FrRbMnF5 (Pmmm)

The starting structure is a guess, made by putting other elements into another crystal's structure, with its cell estimated from like compounds, by learned potentials and a fit to DFT's volumes.

The DFT code relaxed the cell in HSE06, with the DFT code's soft PAW datasets, plane waves to 480 eV, Gaussian smearing of 0.02 eV, and energies, forces and stresses corrected to twice the k-points along each axis by r2SCAN's change. A copy was also relaxed with r2SCAN and r2SCAN+rVV10.

Computing times, on virtual CPUs of a shared AMD EPYC server
Method | k-points | One run
HSE06 | 2×2×2 | 51 s on 2 CPUs
r2SCAN | 4×4×4 | 53 s on 2 CPUs
r2SCAN+rVV10 | 4×4×4 | 40 s on 2 CPUs
Hartree-Fock | 2×2×2 | 97 s on 2 CPUs
One run is the wall time to compute the 16-atom cell from scratch, at fixed geometry with those k-points, plus any analysis of its bands, orbitals and charges, which differs between methods. Semilocal runs correct the energies, forces and stresses of HSE06 and Hartree-Fock for a coarse k-mesh, and a single run's time leaves them out.

The formation energy's elemental references include antiferromagnetic fcc Mn. The HSE06 k-mesh is coarse, which can put its gap about 0.05 eV off. Bulk FrRbMnF5 was computed with one antiparallel order, which can lower its symmetry. At its relaxed geometry under PBEsol, the parallel order ends about 85 meV per magnetic atom higher, and no other order was tried.

data_FrRbMnF5
_symmetry_space_group_name_H-M 'Pmmm'
_symmetry_Int_Tables_number 47
_cell_length_a 4.235
_cell_length_b 6.085
_cell_length_c 6.679
_cell_angle_alpha 90
_cell_angle_beta 90
_cell_angle_gamma 90
loop_
_atom_site_label
_atom_site_fract_x
_atom_site_fract_y
_atom_site_fract_z
F1 0 0 0.5
F2 0.5 0.2169 0.3041
Mn1 0.5 0 0.5
Rb1 0 0.5 0.5
Fr1 0 0 0

Band gap (eV): HSE06 gives 4.19, r2SCAN gives 1.71, r2SCAN+rVV10 gives 1.70
Formation energy (eV/atom): HSE06 gives −2.874, r2SCAN gives −3.017, r2SCAN+rVV10 gives −3.052
Volume per atom (Å³): HSE06 gives 21.51, r2SCAN gives 20.77, r2SCAN+rVV10 gives 20.09
Bulk modulus (GPa): HSE06 gives 21, r2SCAN gives 24

In HSE06 the gap is nearly direct. Hartree-Fock typically makes a semiconductor's gap 5.9 eV too wide. Hartree-Fock in a DFT program disagrees on the band gap, giving 15.17 eV.

At 0 K, PBEsol in a DFT program finds no imaginary vibration at the zone centre.